Relaxed crystal structures

HoNi2B2 (C2/c), relaxed in r2SCAN:
{"group": "C2/c", "cell": {"a": 8.341, "b": 5.218, "c": 6.803, "beta": 126.9}, "sites": [["Ho", "4e", 0, 0.1195, 0.25], ["Ni", "8f", 0.1258, 0.4052, 0.7003], ["B", "8f", 0.1703, 0.3261, 0.0253]]}

Mn2Ni4GaSn (P4/mmm), relaxed in r2SCAN:
{"group": "P4/mmm", "cell": {"a": 3.989, "c": 6.442}, "sites": [["Ga", "1a", 0, 0, 0], ["Mn", "1c", 0.5, 0.5, 0], ["Sn", "1d", 0.5, 0.5, 0.5], ["Mn", "1b", 0, 0, 0.5], ["Ni", "4i", 0, 0.5, 0.2329]]}

Mn2Ni4InGa (P4/mmm), relaxed in r2SCAN:
{"group": "P4/mmm", "cell": {"a": 3.973, "c": 6.494}, "sites": [["Ga", "1a", 0, 0, 0], ["Mn", "1c", 0.5, 0.5, 0], ["In", "1d", 0.5, 0.5, 0.5], ["Mn", "1b", 0, 0, 0.5], ["Ni", "4i", 0, 0.5, 0.2315]]}

Mn2Co2Ni2SnGe (P-4m2), relaxed in r2SCAN:
{"group": "P-4m2", "cell": {"a": 4.169, "c": 5.951}, "sites": [["Ge", "1a", 0, 0, 0], ["Mn", "1b", 0.5, 0.5, 0], ["Sn", "1c", 0.5, 0.5, 0.5], ["Mn", "1d", 0, 0, 0.5], ["Ni", "2g", 0, 0.5, 0.2356], ["Co", "2g", 0, 0.5, 0.7645]]}

Mn2Co2Ni2SnGe (P-4m2), relaxed in r2SCAN:
{"group": "P-4m2", "cell": {"a": 3.968, "c": 6.383}, "sites": [["Ge", "1a", 0, 0, 0], ["Mn", "1b", 0.5, 0.5, 0], ["Sn", "1c", 0.5, 0.5, 0.5], ["Mn", "1d", 0, 0, 0.5], ["Ni", "2g", 0, 0.5, 0.2279], ["Co", "2g", 0, 0.5, 0.7704]]}

Mn2Co2Ni2SnGe (R-3m), relaxed in r2SCAN:
{"group": "R-3m", "cell": {"a": 4.152, "c": 20.471}, "sites": [["Ge", "3a", 0, 0, 0], ["Sn", "3b", 0, 0, 0.5], ["Ni", "6c", 0, 0, 0.1187], ["Mn", "6c", 0, 0, 0.2526], ["Co", "6c", 0, 0, 0.3723]]}

Mn2Co2Ni2SnGe (Amm2), relaxed in r2SCAN:
{"group": "Amm2", "cell": {"a": 4.111, "b": 6.003, "c": 8.39}, "sites": [["Ge", "2a", 0, 0, 0.333], ["Mn", "2a", 0, 0, 0.8571], ["Co", "4d", 0, 0.2456, 0.0977], ["Sn", "2b", 0.5, 0, 0.6262], ["Mn", "2b", 0.5, 0, 0.0998], ["Ni", "4e", 0.5, 0.2706, 0.8628]]}

Mn2Co2Ni2SnGe (Pmmm), relaxed in r2SCAN:
{"group": "Pmmm", "cell": {"a": 4.068, "b": 4.078, "c": 6.131}, "sites": [["Mn", "1a", 0, 0, 0], ["Mn", "1h", 0.5, 0.5, 0.5], ["Co", "2r", 0, 0.5, 0.2356], ["Ni", "2s", 0.5, 0, 0.2305], ["Sn", "1c", 0, 0, 0.5], ["Ge", "1f", 0.5, 0.5, 0]]}
